Relaxed structures: Mg0.3125Zn0.6875O/Cd0.125Zn0.875O on In0.3125Al0.6875N(0001)

Each layer is strained to the substrate's lattice, and an alloy is one quasirandom cell.

Bulk Mg0.3125Zn0.6875O, strained in its (0001) plane (5 Mg, 16 O and 11 Zn atoms), relaxed in r2SCAN+rVV10:
32
Lattice="6.48 0 0 -3.24 5.6118 0 0 0 10.3351" pbc="T T T"
O 1.609 0.928 0.674
O 4.866 0.931 0.695
O -0.002 3.739 0.679
O 3.241 3.751 0.668
Mg 0.004 1.878 1.262
Zn 3.229 1.877 1.265
Mg -1.616 4.672 1.258
Mg 1.615 4.667 1.253
O -0.014 1.867 3.235
O -1.624 4.674 3.23
O 1.616 4.689 3.223
O 3.24 1.868 3.253
Zn 1.611 0.937 3.854
Mg 4.856 0.934 3.852
Zn 0.007 3.742 3.855
Zn 3.224 3.745 3.855
O 1.612 0.941 5.837
O 4.878 0.943 5.816
O 0.006 3.732 5.837
O 3.239 3.743 5.839
Zn 3.249 1.857 6.43
Zn -1.609 4.68 6.434
Zn 1.614 4.692 6.444
Mg 0.001 1.871 6.451
O 0.001 1.866 8.416
O 3.246 1.865 8.413
O -1.615 4.674 8.421
O 1.62 4.681 8.43
Zn 1.628 0.936 9.033
Zn 0.002 3.734 9.04
Zn 3.244 3.732 9.024
Zn 4.861 0.942 9.052

Bulk Cd0.125Zn0.875O, strained in its (0001) plane (Cd0.125Zn0.875O), relaxed in r2SCAN+rVV10:
{"group": "Cm", "cell": {"a": 11.224, "b": 6.48, "c": 10.678, "beta": 90.0}, "sites": [["Cd", "2a", 0.158, 0.5, 0.614], ["Cd", "2a", 0.333, 0.5, 0.8721], ["O", "2a", 0.1549, 0.5, 0.9473], ["O", "2a", 0.1674, 0, 0.4419], ["O", "2a", 0.1685, 0.5, 0.4117], ["O", "2a", 0.1686, 0, 0.9383], ["O", "2a", 0.3322, 0, 0.1928], ["O", "2a", 0.333, 0, 0.6865], ["O", "2a", 0.3353, 0.5, 0.1856], ["O", "2a", 0.3413, 0.5, 0.6702], ["O", "4b", 0.0756, 0.2328, 0.6979], ["O", "4b", 0.0841, 0.2452, 0.1861], ["O", "4b", 0.4197, 0.2484, 0.435], ["O", "4b", 0.4202, 0.2312, 0.9469], ["Zn", "2a", 0.1649, 0, 0.6284], ["Zn", "2a", 0.1662, 0.5, 0.1319], ["Zn", "2a", 0.1691, 0, 0.123], ["Zn", "2a", 0.3331, 0, 0.3769], ["Zn", "2a", 0.3339, 0, 0.8733], ["Zn", "2a", 0.3392, 0.5, 0.3713], ["Zn", "4b", 0.082, 0.2484, 0.8821], ["Zn", "4b", 0.0846, 0.2431, 0.3695], ["Zn", "4b", 0.4169, 0.246, 0.1293], ["Zn", "4b", 0.4176, 0.2458, 0.6205]]}

A superlattice of the two layers (4 Cd, 9 Mg, 48 O and 35 Zn atoms), relaxed in r2SCAN:
96
Lattice="6.48 0 0 -3.24 5.6118 0 0 0 31.5202" pbc="T T T"
O 3.238 3.751 0.597
O 1.619 0.894 0.661
O 4.854 0.895 0.671
O -0.005 3.73 0.845
Zn 3.232 1.874 1.245
Mg 0.001 1.839 1.261
Mg 1.631 4.649 1.301
Mg -1.637 4.655 1.307
O -0.025 1.831 3.228
O 3.239 1.858 3.23
O 1.627 4.682 3.249
O -1.643 4.664 3.256
Zn 0.003 3.717 3.839
Zn 1.61 0.932 3.868
Mg 4.843 0.923 3.868
Zn 3.221 3.722 3.889
O 1.618 0.94 5.838
O 4.882 0.943 5.818
O 0.012 3.72 5.819
O 3.243 3.733 5.855
Zn -1.597 4.674 6.435
Zn 1.613 4.689 6.449
Zn 3.255 1.849 6.454
Mg 0.007 1.868 6.45
O 0.016 1.871 8.404
O 3.258 1.864 8.421
O -1.597 4.679 8.411
O 1.629 4.684 8.422
Zn 1.635 0.939 9.044
Zn 0.016 3.735 9.048
Zn 3.258 3.74 9.013
Zn 4.882 0.944 9.055
O 1.611 0.936 11.008
O 4.886 0.937 11.022
O 0.006 3.747 11.012
O 3.249 3.767 10.979
Mg 0.013 1.891 11.61
Zn 3.242 1.891 11.578
Mg -1.611 4.678 11.586
Mg 1.625 4.672 11.582
O 3.243 1.897 13.546
O -1.639 4.688 13.542
O 1.622 4.705 13.537
O -0.022 1.885 13.574
Mg 4.835 0.948 14.166
Zn 1.623 0.958 14.16
Zn 0.001 3.773 14.174
Zn 3.221 3.756 14.192
O 1.733 0.906 16.114
O 4.742 0.906 16.102
O -0.003 3.882 16.137
O 3.231 3.736 16.183
Zn -1.645 4.701 16.784
Zn 1.633 4.709 16.795
Cd -0.006 1.877 16.914
Zn 3.242 1.881 16.863
O -1.739 4.769 18.755
O 1.733 4.77 18.763
O 3.238 1.877 18.869
O -0.002 1.785 19.072
Zn 3.238 3.759 19.477
Zn 1.649 0.928 19.573
Zn 4.826 0.93 19.576
Cd -0.005 3.849 19.63
O 3.238 3.73 21.472
O 1.63 0.9 21.555
O 4.846 0.9 21.557
O -0.002 3.721 21.796
Zn -0.002 1.807 22.214
Zn 3.237 1.873 22.158
Zn -1.668 4.658 22.231
Zn 1.664 4.658 22.231
O 3.237 1.883 24.123
O -0.002 1.849 24.202
O -1.653 4.664 24.193
O 1.648 4.664 24.193
Zn 1.643 0.93 24.777
Zn 4.832 0.93 24.777
Zn -0.002 3.745 24.762
Zn 3.238 3.711 24.851
O 1.742 0.895 26.73
O 4.733 0.894 26.73
O -0.002 3.869 26.74
O 3.237 3.714 26.825
Zn -1.639 4.692 27.405
Zn 1.633 4.692 27.407
Cd -0.003 1.863 27.517
Zn 3.238 1.864 27.506
O -1.75 4.771 29.375
O 1.742 4.771 29.379
O 3.238 1.875 29.506
O -0.005 1.769 29.685
Zn 3.237 3.755 30.121
Zn 1.651 0.925 30.207
Zn 4.822 0.925 30.213
Cd -0.005 3.841 30.201

A superlattice of the two layers (3 Cd, 7 Mg, 48 O and 38 Zn atoms), relaxed in r2SCAN:
96
Lattice="6.48 0 0 -3.24 5.6118 0 0 0 31.5202" pbc="T T T"
O 3.252 1.843 0.632
O -0.009 1.814 0.669
O -1.632 4.651 0.675
O 1.638 4.662 0.675
Zn 0.009 3.704 1.243
Zn 1.634 0.915 1.285
Mg 4.85 0.906 1.277
Zn 3.236 3.701 1.299
O 4.878 0.922 3.234
O 0.011 3.702 3.234
O 1.623 0.917 3.259
O 3.245 3.714 3.269
Mg 0.007 1.846 3.865
Zn 3.254 1.833 3.88
Zn -1.596 4.652 3.861
Zn 1.612 4.666 3.868
O 0.014 1.847 5.823
O -1.604 4.652 5.84
O 1.63 4.656 5.845
O 3.256 1.843 5.85
Zn 1.631 0.912 6.466
Zn 4.881 0.917 6.475
Zn 0.013 3.71 6.47
Zn 3.254 3.715 6.459
O 1.607 0.917 8.433
O 4.882 0.918 8.446
O 0.003 3.729 8.436
O 3.245 3.75 8.429
Mg 0.009 1.875 9.033
Zn 3.238 1.866 9.009
Mg -1.608 4.663 9.023
Mg 1.615 4.657 9.018
O -0.026 1.875 10.994
O 3.239 1.874 10.983
O -1.625 4.682 10.983
O 1.607 4.697 10.978
Mg 4.84 0.942 11.605
Zn 1.612 0.951 11.603
Zn 3.22 3.747 11.602
Zn -0.001 3.751 11.634
O 1.621 0.966 13.574
O 4.861 0.964 13.556
O -0.002 3.743 13.612
O 3.235 3.74 13.574
Mg -0.003 1.866 14.194
Zn 3.248 1.871 14.229
Zn -1.63 4.705 14.175
Zn 1.624 4.71 14.181
O -0.003 1.774 16.134
O -1.73 4.765 16.137
O 1.724 4.766 16.141
O 3.239 1.885 16.228
Zn 3.238 3.765 16.839
Zn 1.608 0.961 16.86
Zn 4.868 0.961 16.863
Cd -0.004 3.77 16.936
O 3.237 3.763 18.83
O 1.608 0.946 18.853
O 4.866 0.946 18.855
O -0.003 3.75 19.108
Zn 3.236 1.892 19.463
Zn -0.003 1.845 19.574
Zn -1.662 4.706 19.55
Zn 1.655 4.706 19.551
O 3.236 1.898 21.44
O -1.651 4.694 21.518
O 1.644 4.694 21.519
O -0.003 1.877 21.554
Zn 1.646 0.954 22.123
Zn 4.828 0.955 22.122
Zn -0.003 3.778 22.105
Zn 3.236 3.731 22.166
O 1.74 0.908 24.078
O 4.73 0.91 24.077
O -0.004 3.886 24.083
O 3.234 3.731 24.152
Zn -1.64 4.702 24.757
Zn 1.63 4.705 24.758
Cd -0.005 1.881 24.866
Zn 3.235 1.883 24.853
O -1.739 4.767 26.734
O 1.733 4.769 26.736
O 3.238 1.878 26.859
O -0.003 1.779 27.032
Zn 3.237 3.761 27.47
Zn 1.646 0.927 27.557
Zn 4.829 0.928 27.564
Cd -0.003 3.841 27.605
O 1.63 0.892 29.543
O 3.239 3.72 29.478
O 4.843 0.896 29.552
O -0.001 3.713 29.775
Zn 0.003 1.801 30.206
Zn 3.23 1.861 30.173
Zn -1.66 4.653 30.229
Zn 1.66 4.651 30.228
